Relaxed structures from a DFT study of Mo(C6H6) adsorbed on Si-terminated hexagonal MoSi2(10-11)

They can include metastable forms and reference structures, such as a clean host or a free molecule. Learned potentials proposed many of the starting structures, and made any amorphous part.

A slab (C6H6Mo19Si42), relaxed in rev-vdW-DF2 with the first 27 atoms held:
73
Lattice="10.3614 0 0 -1.1248 10.3002 0 0 0 22.5" pbc="T T F"
Si 4.466 0.665 6
Si 9.451 2.389 6.018
Si 7.545 4.098 6
Si 2.169 5.822 6.018
Si 0.262 7.532 6
Si 5.248 9.255 6.018
Si 1.502 1.751 6.596
Si 4.58 5.184 6.596
Si 7.659 8.617 6.596
Si 7.383 1.099 7.139
Mo 5.476 2.832 7.148
Si 0.1 4.532 7.139
Mo 8.555 6.265 7.148
Si 3.179 7.965 7.139
Mo 1.273 9.699 7.148
Mo 9.818 0.487 7.717
Mo 2.536 3.92 7.717
Mo 5.614 7.354 7.717
Si 3.408 1.566 8.296
Mo 8.417 3.292 8.287
Si 6.487 4.999 8.296
Mo 1.134 6.726 8.287
Si -0.796 8.433 8.296
Mo 4.213 10.159 8.287
Si 0.491 2.657 8.839
Si 3.57 6.09 8.839
Si 6.649 9.524 8.839
Si 1.391 0.374 9.374
Si 6.36 2.121 9.417
Si 4.466 3.809 9.377
Si 9.445 5.528 9.418
Si 7.551 7.236 9.367
Si 2.163 8.969 9.433
Si 8.756 1.476 10.079
Si 1.499 4.906 10.079
Si 4.558 8.351 10.112
Mo 2.362 2.552 10.461
Mo 5.426 5.994 10.483
Mo 8.481 9.414 10.505
Si 4.269 0.81 10.602
Si 7.363 4.265 10.601
Si 0.093 7.694 10.568
Mo 6.685 0.209 11.134
Mo 9.799 3.61 11.17
Mo 2.517 7.027 11.186
Mo 5.268 3.061 11.618
Mo 8.367 6.449 11.585
Mo 1.044 9.935 11.615
Si 3.418 4.717 11.835
Si 0.258 1.232 11.852
Si 6.54 8.111 11.89
Si 7.685 2.395 12.232
Si 0.4 5.828 12.222
Si 3.413 9.265 12.328
Si 3.228 1.744 12.799
Si 1.451 3.385 12.794
Si 6.29 5.18 12.829
Si -0.911 8.554 12.766
Si 8.584 0.009 12.856
Si 4.585 6.965 12.858
Mo 5.362 9.206 13.855
H 5.516 1.591 15.028
H 2.673 10.06 15.166
C 5.815 0.581 15.311
C 3.721 9.839 15.374
C 7.171 0.283 15.604
H 7.919 1.076 15.559
H 3.379 7.714 15.691
C 4.119 8.516 15.692
C 6.446 9.253 15.938
C 5.491 8.216 15.956
H 7.498 9.032 16.114
H 5.796 7.19 16.161

A slab (C6H6Mo19Si42), relaxed in rev-vdW-DF2 with the first 27 atoms held:
73
Lattice="10.3614 0 0 -1.1248 10.3002 0 0 0 22.5" pbc="T T F"
Si 4.466 0.665 6
Si 9.451 2.389 6.018
Si 7.545 4.098 6
Si 2.169 5.822 6.018
Si 0.262 7.532 6
Si 5.248 9.255 6.018
Si 1.502 1.751 6.596
Si 4.58 5.184 6.596
Si 7.659 8.617 6.596
Si 7.383 1.099 7.139
Mo 5.476 2.832 7.148
Si 0.1 4.532 7.139
Mo 8.555 6.265 7.148
Si 3.179 7.965 7.139
Mo 1.273 9.699 7.148
Mo 9.818 0.487 7.717
Mo 2.536 3.92 7.717
Mo 5.614 7.354 7.717
Si 3.408 1.566 8.296
Mo 8.417 3.292 8.287
Si 6.487 4.999 8.296
Mo 1.134 6.726 8.287
Si -0.796 8.433 8.296
Mo 4.213 10.159 8.287
Si 0.491 2.657 8.839
Si 3.57 6.09 8.839
Si 6.649 9.524 8.839
Si 1.394 0.369 9.367
Si 6.366 2.102 9.434
Si 4.47 3.807 9.374
Si 9.439 5.555 9.417
Si 7.545 7.242 9.376
Si 2.162 8.961 9.418
Si 8.762 1.485 10.113
Si 1.474 4.909 10.079
Si 4.578 8.339 10.079
Mo 2.324 2.547 10.505
Mo 5.44 5.985 10.461
Mo 8.505 9.427 10.483
Si 4.298 0.827 10.567
Si 7.348 4.243 10.603
Si 0.081 7.698 10.601
Mo 9.764 3.643 11.134
Mo 6.722 0.16 11.187
Mo 2.516 7.043 11.171
Mo 5.248 3.068 11.616
Mo 8.346 6.494 11.618
Mo 1.085 9.882 11.585
Si 6.497 8.15 11.835
Si 0.384 1.244 11.888
Si 3.337 4.665 11.852
Si 0.401 5.83 12.233
Si 3.48 9.261 12.222
Si 7.617 2.398 12.332
Si 3.295 1.685 12.764
Si 6.305 5.176 12.798
Si 4.529 6.819 12.794
Si 9.368 8.613 12.83
Si 8.791 0.099 12.856
Si 1.302 3.444 12.855
Mo 9.57 2.338 13.856
H 8.256 4.865 15.024
H 6.825 2.802 15.243
C 8.707 3.913 15.307
C 7.9 2.74 15.425
H 0.357 4.719 15.491
C -0.265 3.826 15.575
C 8.497 1.497 15.735
H 7.884 0.596 15.776
C 9.91 1.402 15.948
C 0.334 2.575 15.905
H 0.008 0.435 16.149
H 1.411 2.515 16.056

A slab (C6H6Mo19Si42), relaxed in rev-vdW-DF2 with the first 27 atoms held:
73
Lattice="10.3614 0 0 -1.1248 10.3002 0 0 0 22.5" pbc="T T F"
Si 4.466 0.665 6
Si 9.451 2.389 6.018
Si 7.545 4.098 6
Si 2.169 5.822 6.018
Si 0.262 7.532 6
Si 5.248 9.255 6.018
Si 1.502 1.751 6.596
Si 4.58 5.184 6.596
Si 7.659 8.617 6.596
Si 7.383 1.099 7.139
Mo 5.476 2.832 7.148
Si 0.1 4.532 7.139
Mo 8.555 6.265 7.148
Si 3.179 7.965 7.139
Mo 1.273 9.699 7.148
Mo 9.818 0.487 7.717
Mo 2.536 3.92 7.717
Mo 5.614 7.354 7.717
Si 3.408 1.566 8.296
Mo 8.417 3.292 8.287
Si 6.487 4.999 8.296
Mo 1.134 6.726 8.287
Si -0.796 8.433 8.296
Mo 4.213 10.159 8.287
Si 0.491 2.657 8.839
Si 3.57 6.09 8.839
Si 6.649 9.524 8.839
Si 1.384 0.377 9.377
Si 6.365 2.114 9.421
Si 4.459 3.799 9.383
Si 9.45 5.535 9.433
Si 7.547 7.234 9.372
Si 2.154 8.965 9.432
Si 8.77 1.498 10.102
Si 1.504 4.93 10.103
Si 4.549 8.355 10.111
Mo 2.34 2.563 10.478
Mo 5.421 5.983 10.483
Mo 8.471 9.431 10.5
Si 4.268 0.809 10.55
Si 7.354 4.271 10.582
Si 0.07 7.716 10.594
Mo 6.716 0.219 11.131
Mo 9.798 3.631 11.195
Mo 2.513 7.082 11.214
Mo 5.266 3.036 11.634
Mo 8.343 6.481 11.609
Mo 1.053 9.928 11.616
Si 6.455 8.117 11.807
Si 0.28 1.254 11.877
Si 3.419 4.724 11.852
Si 0.391 5.87 12.24
Si 7.686 2.536 12.314
Si 3.49 9.407 12.375
Si 3.237 1.722 12.766
Si 1.53 3.458 12.834
Si 6.293 5.173 12.817
Si 4.601 6.926 12.846
Si 9.402 8.598 12.839
Si 7.625 10.285 12.877
Mo 6.451 0.793 13.723
H 5.248 3.226 15.174
C 5.712 2.255 15.347
C 4.899 1.083 15.441
H 3.815 1.168 15.365
C 7.115 2.151 15.509
H 7.74 3.043 15.454
C 7.713 0.873 15.634
C 4.371 10.112 15.63
H 8.797 0.785 15.705
H 3.746 9.219 15.665
C 5.777 9.99 15.685
H 6.245 9.008 15.766
